Relaxed structures from a DFT study of the gas-phase ligand exchange HfCl4 + SiH2Cl2 → HfHCl3 + SiHCl3

They can include metastable forms and fragments. Learned potentials proposed many of the starting structures.

An intermediate (6 Cl, 2 H, 1 Hf and 1 Si atoms, singlet), relaxed in ωB97X-D3(BJ):
10
pbc="F F F"
Hf 1.254 0.219 0.614
Cl -1.153 -0.815 1.304
Cl 2.244 -1.675 1.52
Cl 1.023 1.783 2.331
Cl 2.92 0.982 -0.811
Cl -0.53 1.643 -0.847
Si -1.329 -0.321 -0.752
H 0.294 -0.751 -0.774
H -1.388 -1.28 -1.865
Cl -3.335 0.215 -0.721
